Relaxed crystal structures

TeS2 (R-3m), relaxed in optB86b-vdW:
{"group": "R-3m", "cell": {"a": 3.806, "c": 17.865}, "sites": [["Te", "3a", 0, 0, 0], ["S", "6c", 0, 0, 0.2458]]}
